Relaxed structures: amorphous SiO2/HfO2 with an oxide layer of 50% Ba and 50% Sn

Each slab has the added oxide between SiO2 below and HfO2 above. Learned potentials melted, quenched and relaxed it. DFT then relaxed only its middle, for up to 12 steps.

A slab (Ba4Hf24O108Si24Sn4), relaxed in r2SCAN:
164
Lattice="10.5 0 0 0 10.5 0 0 0 30" pbc="T T F"
O 6.88 1.986 5.496
O 9.453 3.037 5.485
O 0.9 5.006 5.589
O 8.8 5.603 5.71
O 7.811 8.13 5.731
O 8.746 0.333 5.869
O 3.539 5.602 5.887
O 6.226 5.941 5.989
O 4.389 0.881 6.148
Si 8.409 1.913 6.072
Si 9.922 4.499 6.105
O 1.839 7.519 6.1
O 4.967 3.49 6.194
Si 7.684 6.596 6.332
Si 5.539 1.998 6.418
Si 2.026 5.938 6.353
O 10.185 8.838 6.418
O 2.057 10.131 6.4
Si 4.941 5.082 6.505
Si 8.664 9.329 6.479
Si 1.22 8.806 6.842
Si 3.386 0.126 7.189
O 8.416 2.32 7.643
O 10.035 4.465 7.734
O 7.998 6.759 7.947
O 3.985 9.291 7.875
O 5.978 1.661 7.964
O 1.813 5.718 7.954
O 8.048 9.364 7.999
O 4.933 5.23 8.109
O 3.024 1.074 8.433
O 1.68 3.224 8.531
O 1.264 8.725 8.464
Si 0.859 4.606 8.648
O 5.887 7.891 8.658
Si 7.259 2.281 8.758
Si 7.469 8.053 8.799
Si 4.512 8.521 9.177
Si 2.795 2.36 9.316
O 4.183 3.113 9.405
O 6.698 3.689 9.407
Si 5.179 4.34 9.419
O 10.066 10.11 9.56
O 3.55 7.438 9.838
O 7.92 1.334 9.869
Si 0.798 9.114 9.925
O 0.262 4.665 10.156
O 4.953 9.761 10.222
O 7.818 8.143 10.386
Si 9.211 0.594 10.468
O 4.752 5.227 10.705
O 2.499 1.907 10.836
O 0.36 7.821 10.769
O 1.922 9.858 10.813
O 10.222 1.676 11.078
Si 3.815 6.529 11.179
Si 10.082 4.372 11.62
Si 2.465 0.565 11.732
O 2.279 6.236 11.736
O 8.643 10.283 11.736
Si 5.338 10.392 11.684
O 6.105 1.351 11.843
O 8.54 3.799 11.764
Si 7.838 8.879 11.874
Si 0.819 6.95 12.069
O 10.137 5.839 12.29
O 4.692 7.179 12.3
O 3.872 0.121 12.4
O 6.352 9.322 12.362
Si 0.15 1.914 12.65
O 0.559 3.474 12.582
Sn 7.605 2.238 12.821
O 1.404 0.911 12.941
Ba 6.826 5.766 13.011
O 8.516 7.961 12.957
O 0.852 7.755 13.46
O 9.356 1.672 13.591
O 6.846 3.281 14.231
Ba 3.481 6.97 14.547
Sn 9.65 7.706 14.706
O 8.132 6.441 15.08
O 5.557 5.49 15.278
O 3.911 2.817 15.366
Ba 1.834 0.14 15.67
O 9.953 9.397 15.667
O 2.295 5.188 15.947
Hf 5.616 3.516 15.991
O 0.981 2.417 16.141
O 5.257 8.114 16.066
O 0.051 6.853 16.271
Ba 9.591 4.083 16.418
Hf 6.633 6.762 16.548
O 2.474 8.194 16.632
Sn 2.553 3.386 16.761
O 6.391 1.987 16.939
O 8.044 8.073 17.301
O 3.761 0.197 17.364
O 6.971 4.816 17.423
Hf 1.827 6.406 17.462
Hf 10.026 8.674 17.628
Hf 4.178 8.728 17.714
O 4.235 3.477 17.924
O 1.304 4.218 18.297
O 0.893 10.063 18.303
Sn 5.158 1.328 18.375
O 3.467 6.719 18.438
O 5.787 7.223 18.49
O 6.017 10.007 18.525
O 0.402 7.138 18.642
O 9.099 3.53 19.12
Hf 7.149 8.556 19.221
Hf 7.348 4.493 19.34
O 9.106 8.866 19.511
O 6.157 2.755 19.718
O 3.478 8.933 19.699
O 3.684 1.6 19.842
O 8.241 6.283 19.757
Hf 0.359 3.514 19.972
Hf 1.931 10.271 19.991
Hf 4.462 6.887 20.242
Hf 4.303 3.545 20.291
Hf 9.963 7.131 20.376
O 3.318 5.192 20.514
O 1.011 1.699 20.602
O 5.842 5.189 20.602
O 0.461 5.313 20.755
O 6.026 8.32 20.804
O 0.908 8.731 20.795
O 4.707 3.448 22.388
O 9.956 3.444 22.38
O 4.707 6.949 22.387
O 9.954 6.947 22.38
O 9.957 10.448 22.384
O 4.708 10.451 22.388
O 1.987 3.45 22.575
O 7.236 3.451 22.581
O 1.986 6.948 22.58
O 7.236 6.952 22.587
O 1.987 10.447 22.579
O 7.237 10.453 22.582
Hf 0.872 1.698 22.861
Hf 6.121 1.701 22.871
Hf 0.874 5.197 22.862
Hf 6.124 5.201 22.872
Hf 0.874 8.698 22.863
Hf 6.125 8.702 22.87
Hf 3.458 3.448 23.971
Hf 8.712 3.448 23.969
Hf 3.46 6.947 23.972
Hf 8.714 6.948 23.971
Hf 3.459 10.448 23.971
Hf 8.711 10.45 23.971
O 4.757 1.698 24.348
O 10.009 1.699 24.34
O 4.758 5.199 24.346
O 10.01 5.196 24.337
O 4.758 8.698 24.343
O 10.01 8.693 24.339
O 2.315 1.701 24.387
O 7.566 1.702 24.395
O 2.315 5.198 24.392
O 7.568 5.199 24.398
O 2.315 8.699 24.393
O 7.568 8.704 24.397

A slab (Ba4Hf24O108Si24Sn4), relaxed in r2SCAN:
164
Lattice="10.5 0 0 0 10.5 0 0 0 30" pbc="T T F"
O 8.882 0.385 5.271
O 0.942 1.291 5.365
O 3.593 0.827 5.498
O 0.524 9.231 5.494
O 6.196 0.616 5.584
O 0.556 6.672 5.726
Si 10.387 0.167 5.851
O 2.601 3.229 6.007
Si 7.65 1.052 6.117
Si 2.325 1.642 6.107
O 7.774 2.646 6.064
O 9.667 4.363 6.223
O 2.803 8.039 6.23
Si 1.197 8.036 6.347
O 5.389 7.23 6.413
Si 4.857 0.524 6.482
O 7.023 5.058 6.487
Si 8.195 3.984 6.843
O 4.294 5.002 6.818
Si 0.125 5.529 6.792
Si 5.708 5.776 7.075
Si 4.173 8.086 7.091
Si 2.924 4.26 7.222
O 4.696 9.592 7.183
O 10.269 0.291 7.462
O 1.544 5.079 7.452
O 7.701 0.554 7.669
O 2.305 1.253 7.711
O 4.858 1.587 7.74
O 9.619 6.216 7.886
O 0.794 8.129 7.944
O 8.339 3.732 8.44
O 8.791 8.791 8.366
Si 8.999 10.402 8.372
Si 3.509 1.893 8.617
O 3.242 3.494 8.627
O 3.883 7.493 8.585
Si 9.894 7.629 8.622
O 5.988 5.991 8.663
Si 5.08 6.951 9.598
O 9.059 0.296 9.903
O 3.51 1.286 10.129
Si 8.343 3.859 10.068
O 10.105 7.537 10.217
O 5.887 8.102 10.267
O 6.844 3.53 10.54
O 4.215 5.929 10.51
Ba 1.977 9.342 10.558
O 8.688 5.343 10.655
O 9.334 2.754 10.779
O 0.801 5.275 10.962
Si 10.036 6.146 11.135
Si 9.536 1.152 11.202
O 0.568 0.86 11.469
Si 4.071 1.097 11.734
O 5.617 1.64 11.752
Si 6.21 3.145 11.971
Si 4.297 5.595 12.066
O 4.057 10.029 12.079
O 5.088 4.233 12.323
Ba 6.593 9.075 12.302
O 8.495 0.691 12.394
Ba 1.228 3.355 12.437
O 9.799 6.811 12.675
O 3.255 1.906 12.837
O 2.866 5.485 12.785
O 4.873 6.977 12.811
O 1.702 8.019 12.818
O 7.217 3.181 13.218
Si 0.394 7.54 13.623
Hf 3.236 7.158 13.927
Sn 8.075 1.685 14.118
O 9.904 2.424 14.23
O 10.377 8.835 14.43
O 6.56 0.484 14.768
O 1.094 6.486 14.756
Ba 3.711 0.753 15.093
O 3.98 5.819 15.139
O 7.056 8.002 15.22
O 3.162 8.58 15.445
O 0.976 0.737 15.541
Si 0.027 9.905 15.643
O 9.004 10.477 15.751
O 5.94 4.029 15.993
O 9.465 6.404 16.086
Hf 10.267 2.37 16.179
O 8.245 2.644 16.172
Si 0.468 5.838 16.17
O 0.521 4.231 16.253
Si 4.715 5.038 16.257
Hf 7.109 9.746 16.263
Sn 7.569 6.573 16.512
O 0.584 9.145 16.991
O 5.549 6.296 17.102
O 3.582 4.363 17.167
Hf 2.586 8.451 17.302
O 5.351 9.674 17.311
O 1.357 6.479 17.432
Hf 6.809 3.042 17.524
O 4.987 2.015 17.607
O 7.726 8.188 17.71
O 7.892 4.95 17.825
O 7.277 0.872 17.881
O 10.047 1.223 17.917
O 2.753 10.296 17.871
O 1.731 2.606 18.544
Hf 3.66 3.151 18.736
Hf 0.924 -0.001 18.794
Hf 5.389 0.39 18.844
O 3.551 7.383 18.879
O 5.539 4.221 19.048
Sn 5.033 6.104 19.067
O 9.733 6.84 19.432
O 1.435 8.513 19.426
O 9.546 9.761 19.42
Hf 8.562 1.095 19.539
O 9.151 3.103 19.499
Hf 1.428 6.54 19.527
Hf 8.739 5.082 19.639
Hf 8.343 8.296 19.566
O 3.725 1.314 19.755
O 3.031 4.893 19.819
O 6.955 6.519 19.935
O 6.7 2.158 19.951
O 6.983 9.903 19.992
Sn 0.671 2.965 20.166
O 0.296 4.888 20.213
O 0.285 1.09 20.467
O 4.718 9.885 21.028
O 4.676 6.48 21.135
O 4.571 2.997 21.412
O 8.046 4.706 21.574
O 8.152 1.129 21.662
O 2.106 3.002 21.689
O 2.175 6.622 21.668
O 8.062 8.155 21.658
Hf 3.736 1.126 21.756
Hf 3.674 4.708 21.784
Hf 3.615 8.27 21.785
O 2.361 9.924 21.82
Hf 6.58 2.949 22.017
Hf 6.579 6.452 22.016
Hf 6.58 9.95 22.02
O 5.69 1.2 22.642
O 5.691 4.7 22.634
O 5.689 8.2 22.643
O 10.165 2.94 22.673
O 10.164 6.446 22.676
O 10.164 9.944 22.684
Hf 9.102 1.198 23.389
Hf 9.103 4.698 23.376
Hf 9.102 8.198 23.385
O 2.742 1.196 23.562
Hf 1.415 2.945 23.609
O 2.744 4.7 23.561
Hf 1.417 6.447 23.611
O 2.746 8.198 23.573
Hf 1.417 9.944 23.615
O 7.888 2.948 23.736
O 7.886 6.442 23.732
O 7.885 9.944 23.742
O 0.377 4.693 24.449
O 0.376 1.198 24.458
O 0.375 8.193 24.456

A slab (Ba4Hf24O108Si24Sn4), relaxed in r2SCAN:
164
Lattice="10.5 0 0 0 10.5 0 0 0 30" pbc="T T F"
O 8.595 2.858 5.47
O 0.786 3.398 5.646
O 10.207 0.818 5.734
O 5.875 2.416 5.791
O 2.65 5.409 5.808
O 3.262 2.797 5.945
O 3.583 8.041 6.018
O 1.741 9.798 6.01
Si 10.053 2.413 6.072
O 4.184 0.282 6.23
Si 2.167 3.931 6.349
Si 7.246 3.088 6.371
O 9.866 8.601 6.428
Si 4.482 1.883 6.475
Si 0.245 10.005 6.544
O 5.073 6.066 6.582
Si 3.532 6.531 6.622
O 7.477 7.368 6.62
Si 3.209 9.513 6.606
O 7.181 4.684 6.654
Si 6.567 6.095 7.157
Si 8.673 8.107 7.452
O 10.048 2.59 7.682
O 7.49 2.323 7.78
O 2.063 4.099 7.984
O 4.572 2.184 8.065
O 2.935 6.519 8.143
O 0.291 10.341 8.135
O 3.147 9.309 8.208
O 8.343 9.506 8.247
Si 8.811 2.454 8.702
O 8.938 7.068 8.722
O 6.499 6.269 8.778
Si 2.335 5.307 9.055
Si 9.527 10.202 9.144
Si 4.852 1.374 9.495
O 6.002 0.205 9.57
O 9.017 1.163 9.648
O 8.96 3.798 9.552
O 0.711 5.433 9.565
Si 7.691 6.837 9.754
Si 3.316 9.501 9.796
O 3.451 0.631 9.96
Si 9.832 4.959 10.339
O 3.261 5.332 10.343
O 7.143 8.199 10.405
O 4.603 8.781 10.445
O 2.016 8.945 10.547
O 10.028 9.566 10.54
O 5.185 2.474 10.636
Si 6.086 9.448 10.718
O 8.495 5.877 10.784
Si 0.659 8.641 11.363
O 10.317 4.111 11.645
Ba 0.567 1.532 11.706
O 0.135 7.216 11.656
Si 4.492 2.923 12.026
Si 3.388 5.469 11.969
O 2.876 2.677 12.113
O 4.691 4.529 12.195
O 6.478 9.954 12.154
O 1.931 5.164 12.553
O 3.716 6.883 12.7
O 0.79 9.457 12.82
Si 0.468 4.744 13.034
O 4.918 2.208 13.43
Ba 8.943 7.635 13.628
O 9.378 1.612 13.696
O 9.862 5.512 13.799
O 2.084 0.827 13.962
O 0.795 3.367 13.977
Ba 6.957 0.83 14.21
Sn 2.967 2.581 14.222
Si 3.21 7.303 14.187
O 3.117 8.948 14.153
Si 1.715 9.781 14.171
O 3.396 4.51 14.634
O 1.761 6.888 14.741
Si 10.025 2.579 14.799
O 4.323 6.881 15.342
O 0.787 9.448 15.478
O 8.947 3.45 15.62
O 0.4 1.767 15.891
O 9.701 6.949 16.149
O 3.501 2.47 16.187
O 5.133 10.195 16.174
O 6.83 7.735 16.472
Sn 3.642 4.549 16.559
Hf 1.12 7.094 16.622
Sn 4.794 8.3 16.625
O 6.611 2.308 16.66
O 8.459 10.025 16.694
Hf 10.321 0.209 16.853
Hf 4.967 1.397 17.205
O 2.768 8.454 17.243
O 2.034 5.455 17.267
Hf 8.177 6.417 17.277
Sn 8.253 3.173 17.489
O 6.982 4.852 17.67
O 9.381 1.596 18.172
O 9.523 4.821 18.179
Hf 7.314 9.459 18.232
O 4.545 4.422 18.289
O 0.91 0.201 18.535
O 0.349 7.901 18.494
O 5.435 8.361 18.495
O 6.177 0.563 18.692
O 3.779 1.571 18.774
O 8.173 7.638 18.812
Hf 2.011 9.002 19.113
O 7.874 3.16 19.559
Hf 6.256 4.481 19.668
O 8.643 9.875 19.726
O 2.837 7.282 19.789
Hf 10.037 0.852 19.971
Ba 2.627 4.681 20.04
Hf 4.847 0.845 20.246
Hf 9.385 4.449 20.195
Hf 9.647 7.888 20.179
O 3.43 9.798 20.188
Hf 4.622 7.944 20.314
O 7.843 5.609 20.38
O 0.166 2.696 20.642
O 5.307 6.057 20.641
O 5.485 2.777 20.691
O 0.128 6.119 20.675
O 0.462 9.473 20.701
O 5.827 9.566 20.817
O 4.291 0.878 22.375
O 9.541 0.884 22.369
O 4.287 4.382 22.373
O 9.536 4.384 22.371
O 4.289 7.882 22.376
O 9.539 7.875 22.373
O 1.566 0.877 22.572
O 6.818 0.878 22.562
O 1.564 4.378 22.576
O 6.814 4.378 22.563
O 1.566 7.872 22.574
O 6.816 7.879 22.564
Hf 0.452 2.627 22.857
Hf 5.7 2.627 22.854
Hf 0.45 6.125 22.863
Hf 5.7 6.128 22.853
Hf 0.453 9.625 22.856
Hf 5.7 9.629 22.857
Hf 3.037 0.875 23.961
Hf 8.287 0.878 23.953
Hf 3.038 4.376 23.962
Hf 8.284 4.377 23.954
Hf 3.038 7.874 23.963
Hf 8.285 7.877 23.955
O 4.331 2.627 24.327
O 9.579 2.63 24.326
O 4.334 6.128 24.33
O 9.579 6.127 24.334
O 4.331 9.63 24.333
O 9.579 9.631 24.323
O 1.889 2.626 24.387
O 7.137 2.628 24.38
O 1.891 6.125 24.394
O 7.138 6.128 24.379
O 1.889 9.624 24.386
O 7.139 9.628 24.381

A slab (Ba4Hf24O108Si24Sn4), relaxed in r2SCAN:
164
Lattice="10.5 0 0 0 10.5 0 0 0 29" pbc="T T F"
O 2.804 2.815 5.037
O 8.186 3.61 5.018
O 4.209 0.537 5.248
O 5.684 2.677 5.184
O 9.304 6.249 5.274
O 7.726 0.898 5.402
O 0.268 4.088 5.358
O 0.856 7.983 5.459
Si 4.201 2.12 5.61
Si 7.235 2.443 5.692
Si 9.264 4.665 5.691
O 8.827 8.846 5.701
O 6.186 9.282 5.68
O 3.549 8.567 5.768
Si 1.425 3.113 5.928
Si 9.853 7.605 6.011
Si 4.667 9.713 6.068
Si 7.643 9.903 6.093
O 0.707 1.694 6.322
Si 2.077 8.446 6.443
O 1.689 9.894 7.048
O 4.124 2.274 7.215
O 8.797 4.752 7.246
O 7.365 2.613 7.315
O 1.978 3.761 7.314
Si 0.971 0.713 7.605
O 10.065 7.369 7.637
O 2.145 7.383 7.676
O 4.688 10.034 7.657
O 7.71 10.076 7.704
Si 2.926 2.761 8.182
Si 7.881 3.848 8.232
O 10.11 0.345 8.368
O 1.993 1.491 8.612
O 6.664 4.907 8.608
Si 0.854 7.152 8.64
O 5.368 7.484 8.794
Si 8.626 10.484 8.937
Si 4.854 9.064 9.051
O 3.628 3.343 9.465
O 8.771 3.437 9.523
O 1.005 5.813 9.504
Si 6.029 6.123 9.517
O 7.785 1.144 9.744
O 0.863 8.406 9.672
O 3.376 9.143 9.746
O 8.848 9.32 10.056
O 5.82 9.663 10.217
O 4.893 5.401 10.424
O 7.23 6.626 10.499
Si 2.14 8.663 10.642
Si 8.346 2.364 10.672
Si 4.034 4.092 10.853
Si 1.571 5.871 11.048
O 2.55 4.636 11.31
O 2.456 7.211 11.293
O 9.506 1.554 11.503
O 7.389 3.132 11.705
O 1.558 9.667 11.792
Sn 8.896 10.093 11.82
Si 5.74 9.605 11.88
O 4.394 3.088 12.004
O 0.356 5.574 12.011
Si 7.105 6.902 12.101
Ba 1.422 2.401 12.176
O 5.972 8.029 12.315
O 4.477 10.238 12.539
O 7.107 10.362 12.52
O 8.527 7.445 12.741
O 6.647 5.514 12.811
Si 7.448 4.107 13.038
Si 1.047 9.311 13.341
O 8.964 4.475 13.395
O 10.035 10.02 13.39
Sn 9.948 6.229 13.614
O 0.902 7.753 13.648
Ba 4.46 1.662 14.115
O 6.711 3.275 14.224
O 1.977 10.222 14.282
O 1.625 3.235 14.447
O 0.091 5.914 15.432
Ba 8.507 0.176 15.574
Ba 2.695 6.366 15.74
Si 1.321 2.692 15.916
O 2.534 1.605 16.245
O 10.457 1.761 16.224
Sn 6.609 3.879 16.154
O 8.281 4.891 16.264
O 0.167 9.143 16.31
Sn 1.953 10.174 16.308
O 5.159 5.211 16.446
O 5.949 1.907 16.463
O 3.461 8.867 16.509
O 1.15 3.853 17.074
Hf 9.962 5.289 17.234
O 0.976 6.921 17.9
O 9 0.158 18.104
O 8.967 7.018 18.052
O 3.772 0.225 18.218
O 6.486 3.708 18.178
O 3.633 6.844 18.206
Hf 4.657 8.759 18.239
O 1.113 10.496 18.172
O 3.946 3.499 18.329
O 9.277 3.512 18.275
Hf 10.371 8.585 18.256
Hf 5.139 1.8 18.383
Hf 10.284 1.766 18.367
O 6.24 10.084 18.485
Hf 5.105 5.369 18.551
O 6.123 7.318 18.59
Hf 2.459 0.088 19.745
Hf 7.743 0.122 19.695
O 1.298 1.944 19.671
Hf 7.819 3.612 19.729
O 1.27 5.076 19.693
Hf 2.197 6.82 19.652
Hf 7.801 6.881 19.713
O 6.581 1.826 19.799
Hf 2.525 3.566 19.756
O 1.212 8.664 19.821
O 6.535 5.263 20.014
O 8.767 8.773 20.066
O 3.817 8.862 20.074
O 3.796 1.729 20.236
O 9.086 1.738 20.154
O 3.787 5.291 20.217
O 9.008 5.301 20.212
O 2.616 0.029 21.838
O 7.867 0.022 21.838
O 2.612 3.517 21.834
O 7.863 3.525 21.837
O 2.618 7.023 21.833
O 7.866 7.022 21.839
O 5.145 0.023 22.029
O 10.393 0.022 22.036
O 5.141 3.521 22.031
O 10.391 3.523 22.034
O 5.144 7.023 22.035
O 10.393 7.021 22.028
Hf 4.026 1.771 22.322
Hf 9.279 1.772 22.322
Hf 4.03 5.272 22.317
Hf 9.277 5.272 22.322
Hf 4.031 8.774 22.319
Hf 9.279 8.771 22.322
Hf 1.365 0.022 23.423
Hf 6.614 0.022 23.422
Hf 1.364 3.521 23.421
Hf 6.612 3.521 23.422
Hf 1.365 7.02 23.417
Hf 6.616 7.021 23.425
O 0.216 1.773 23.849
O 2.658 1.773 23.797
O 5.465 1.771 23.848
O 7.906 1.774 23.793
O 0.218 5.274 23.847
O 2.659 5.271 23.788
O 5.467 5.272 23.846
O 7.909 5.274 23.797
O 0.218 8.769 23.848
O 2.659 8.774 23.789
O 5.468 8.775 23.85
O 7.909 8.772 23.795

A slab (Ba4Hf24O108Si24Sn4), relaxed in r2SCAN:
164
Lattice="10.5 0 0 0 10.5 0 0 0 30" pbc="T T F"
O 7.322 1.73 5.486
O 6.641 9.567 5.565
O 9.236 10.458 5.594
O 0.609 8.67 5.71
O 7.77 4.581 5.803
O 7.495 7.1 5.752
Si 7.697 0.242 6.038
O 1.306 0.767 5.954
O 10.034 6.24 6.017
O 2.22 6.694 6.211
O 4.83 7.526 6.153
Si 0.179 10.134 6.249
Si 6.352 8.117 6.297
O 3.028 2.708 6.424
Si 7.357 3.101 6.392
Si 8.454 5.959 6.394
O 4.219 4.967 6.514
Si 0.727 7.261 6.511
Si 3.73 6.478 6.778
O 5.844 3.1 7.009
Si 1.938 1.7 7.126
Si 4.263 3.494 7.18
O 8.655 2.882 7.321
O 7.672 0.173 7.672
O 0.671 2.4 7.927
O 6.643 8.289 7.88
O 0.143 10.117 7.879
O 8.443 6.073 8.027
O 0.541 7.594 8.112
O 2.887 0.908 8.213
O 3.634 6.554 8.375
Si 9.725 2.888 8.508
Si 7.491 9.409 8.681
O 3.903 3.24 8.773
Si 0.024 8.908 8.96
O 10.012 4.357 9.143
O 8.914 8.769 9.179
Si 3.541 1.753 9.411
Si 9.045 5.625 9.493
O 5.013 1.226 9.728
O 9.203 1.858 9.656
Si 3.827 6.584 9.965
O 6.714 9.778 10.01
O 0.863 9.549 10.235
O 7.756 5.315 10.41
O 5.104 5.7 10.353
O 10.153 6.495 10.389
O 2.391 6.079 10.54
O 4.17 8.104 10.504
O 2.509 1.354 10.637
Si 5.99 0.493 10.736
Si 8.705 1.518 11.148
Si 1.666 0.065 11.273
O 7.07 1.53 11.333
Si 6.378 5.35 11.329
Si 0.953 5.96 11.275
O 9.077 10.475 11.482
O 0.685 4.408 11.697
Si 4.133 9.011 11.831
O 5.12 10.306 11.9
O 2.664 9.555 12.034
O 9.244 2.644 12.145
O 6.094 4.061 12.159
O 6.573 6.656 12.322
O 0.888 0.676 12.577
O 1.105 6.829 12.616
Si 10.203 3.762 12.811
O 4.557 8.183 13.164
Sn 8.899 9.646 13.236
Si 6.106 7.626 13.489
O 7.146 8.847 13.595
O 9.345 4.803 13.656
Ba 6.376 2.571 13.992
O 10 8.283 14.019
O 0.563 3.096 14.063
Si 0.832 7.367 14.114
Sn 1.596 1.392 14.328
O 8.824 0.68 14.384
O 2.119 8.202 14.627
O 3.426 1.627 14.925
O 5.68 7.11 14.968
O 0.637 6.194 15.228
Hf 3.879 8.065 15.483
Hf 9.831 4.323 15.615
O 7.812 4.163 15.778
O 0.766 0.722 15.946
Sn 9.27 0.373 16.342
O 4.162 9.761 16.266
O 5.452 2.624 16.54
O 9.47 2.553 16.667
O 1.231 3.988 16.705
Ba 7.647 6.9 16.671
O 7.447 0.88 16.828
Sn 4.17 1.173 16.91
O 3.356 6.79 16.921
O 9.153 8.982 16.906
Hf 1.388 6.002 17.24
Hf 7.31 2.813 17.299
O 9.829 5.522 17.365
Hf 0.654 2.3 17.832
O 2.59 1.684 18.1
O 10.214 0.518 18.338
O 0.735 7.663 18.356
O 7.564 4.534 18.468
O 5.06 0.518 18.641
O 5.95 7.364 18.568
O 4.821 4.396 18.904
Hf 4.277 6.358 18.943
Hf 9.651 9.1 18.894
O 2.238 5.605 19.043
O 8.695 7.265 19.168
O 0.045 3.424 19.317
O 7.325 2.265 19.353
Hf 9.284 5.206 19.382
O 7.884 9.573 19.843
O 3.256 7.804 19.934
Hf 6.421 0.558 20.063
Hf 6.383 4.073 20.15
Ba 3.014 10.287 20.115
Ba 2.799 3.449 20.248
Hf 1.39 7.286 20.258
Hf 6.956 7.597 20.292
O 0.382 9.054 20.596
O 7.784 5.56 20.698
O 5.279 2.287 20.836
O 0.143 5.81 20.8
O 5.276 5.957 20.771
O 5.502 9.282 20.81
O 1.425 0.517 22.424
O 6.674 0.517 22.413
O 1.424 4.015 22.42
O 6.672 4.02 22.414
O 1.426 7.521 22.419
O 6.674 7.517 22.412
O 4.147 0.521 22.606
O 9.399 0.518 22.614
O 4.143 4.018 22.605
O 9.398 4.019 22.613
O 4.148 7.519 22.613
O 9.396 7.521 22.608
Hf 0.015 2.269 22.905
Hf 5.263 2.27 22.893
Hf 0.011 5.771 22.899
Hf 5.26 5.768 22.895
Hf 0.015 9.269 22.904
Hf 5.263 9.27 22.893
Hf 2.681 0.518 24.005
Hf 7.927 0.517 24
Hf 2.677 4.017 24.003
Hf 7.924 4.018 24
Hf 2.677 7.518 24.004
Hf 7.924 7.518 23.998
O 1.382 2.27 24.381
O 3.826 2.269 24.422
O 6.631 2.271 24.367
O 9.072 2.268 24.426
O 1.379 5.773 24.372
O 3.821 5.764 24.424
O 6.627 5.769 24.37
O 9.069 5.771 24.423
O 1.385 9.267 24.379
O 3.827 9.272 24.423
O 6.631 9.27 24.367
O 9.073 9.266 24.426

A slab (Ba4Hf24O108Si24Sn4), relaxed in r2SCAN:
164
Lattice="10.5 0 0 0 10.5 0 0 0 29" pbc="T T F"
O 2.17 0.05 5.136
O 9.89 1.242 5.095
O 4.675 0.869 5.161
O 7.197 1.579 5.338
O 4.207 8.718 5.498
O 5.341 3.475 5.617
Si 0.76 0.581 5.789
Si 3.661 10.243 5.766
Si 5.706 1.906 5.881
O 4.379 6.017 5.875
O 2.787 3.875 5.978
Si 8.631 1.666 6.089
Si 4.265 4.461 6.33
Si 4.683 7.5 6.488
O 0.191 9.733 6.495
O 0.354 4.46 6.646
O 1.183 1.843 6.714
O 8.65 3.185 6.678
O 6.298 7.531 6.75
Si 1.56 3.396 6.925
O 8.454 5.859 7.053
O 8.646 0.603 7.331
Si 9.352 4.511 7.282
O 3.704 10.429 7.391
O 5.608 1.663 7.498
Si 7.62 7.162 7.637
O 8.622 8.437 7.634
Si 9.533 9.768 7.638
O 3.813 7.754 7.844
O 4.452 4.374 7.955
Si 4.726 0.668 8.421
O 2.054 3.38 8.471
O 9.582 4.357 8.878
Si 3.253 4.275 9.041
O 10.227 9.957 9.033
O 2.63 5.751 9.12
O 7.188 6.784 9.137
Si 3.407 7.147 9.268
O 3.65 1.42 9.416
O 5.668 10.36 9.501
O 2.356 8.084 10.037
O 0.294 6.438 10.186
O 4.731 6.846 10.165
Si 10.083 4.983 10.318
Si 6.263 6.295 10.345
O 3.868 3.862 10.468
O 6.281 4.666 10.463
O 1.665 0.056 10.557
Si 0.053 10.294 10.574
Si 2.931 0.957 10.809
O 0.658 3.871 10.824
O 5.96 2.056 10.87
Si 1.061 7.652 10.929
Si 5.69 0.411 11.084
Si 5.319 3.532 11.126
O 9.715 0.92 11.234
O 10.461 8.787 11.248
O 8.944 5.198 11.472
O 4.143 0.199 11.62
O 2.451 2.127 11.819
O 6.67 6.946 11.75
Si 1.428 3.333 12.148
O 6.768 10.318 12.097
O 1.704 7.327 12.392
Ba 8.394 2.432 12.477
O 5.228 3.697 12.72
Sn 8.289 6.641 12.851
O 2.16 4.532 12.951
Ba 4.188 6.306 13.118
O 0.319 2.945 13.279
O 10.133 6.448 13.786
O 8.038 8.348 13.826
Si 1.046 7.423 13.905
O 7.451 5.27 14.004
O 5.613 1.039 14.244
Sn 6.969 10.051 14.207
Sn 0.672 4.638 14.454
O 0.847 8.86 14.506
Hf 5.263 2.98 14.626
O 8.551 0.735 14.743
O 1.854 6.377 14.829
O 4.103 8.201 14.822
Ba 2.866 0.083 14.91
O 9.34 3.869 15.187
O 4.546 4.95 15.298
Si 7.869 4.575 15.418
O 3.659 2.454 15.59
O 7.011 3.185 15.574
O 1.291 4.024 16.144
O 6.748 9.302 16.07
O 0.738 1.338 16.24
Hf 9.356 1.838 16.197
Ba 9.375 8.525 16.216
Hf 3.182 4.15 16.586
Hf 4.052 7.445 16.576
O 7.726 5.51 16.691
O 2.777 6.141 17.443
O 5.726 7.11 17.609
O 4.056 9.185 17.584
O 9.306 0.44 17.708
O 9.855 3.093 17.934
O 4.8 4.089 17.877
Hf 6.186 9.209 18.028
O 6.356 0.711 18.073
O 10.386 7.029 18.138
Sn 1.035 1.873 18.221
O 2.491 3.176 18.345
Hf 6.362 5.275 18.284
O 7.178 3.295 18.558
O 2.236 0.452 18.792
O 8.002 8.727 18.906
Si 6.566 1.882 19.135
Hf 1.635 6.385 19.091
O 7.98 5.48 19.5
Hf 8.99 3.63 19.647
O 2.375 8.095 19.633
Hf 3.422 9.667 19.622
Hf 9.153 10.474 19.648
Hf 3.913 3.806 19.737
Hf 9.16 7.127 19.652
O 5.349 9.095 19.929
O 10.474 1.693 20.016
O 5.214 2.032 20.028
O 7.88 1.586 20.07
O 5.39 5.151 20.097
O 10.427 5.295 20.079
O 2.602 5.141 20.185
O 10.26 8.855 20.167
O 4.016 0.016 21.762
O 9.266 0.014 21.756
O 4.025 3.51 21.761
O 9.276 3.503 21.757
O 4.018 7.019 21.765
O 9.27 7.013 21.758
O 1.303 3.511 21.95
O 6.553 3.511 21.95
O 1.294 0.014 21.956
O 6.544 0.012 21.958
O 1.296 7.013 21.957
O 6.545 7.014 21.959
Hf 0.182 1.763 22.242
Hf 5.431 1.763 22.245
Hf 0.187 5.259 22.241
Hf 5.436 5.261 22.246
Hf 0.181 8.764 22.243
Hf 5.429 8.765 22.25
Hf 2.765 0.014 23.347
Hf 8.017 0.012 23.343
Hf 2.769 3.511 23.344
Hf 8.02 3.508 23.341
Hf 2.767 7.013 23.347
Hf 8.02 7.011 23.343
O 4.06 1.764 23.719
O 9.31 1.758 23.716
O 4.064 5.262 23.715
O 9.314 5.257 23.709
O 4.058 8.768 23.723
O 9.31 8.763 23.713
O 1.617 1.766 23.771
O 6.87 1.764 23.771
O 1.623 5.261 23.77
O 6.875 5.259 23.77
O 1.618 8.764 23.77
O 6.87 8.762 23.773
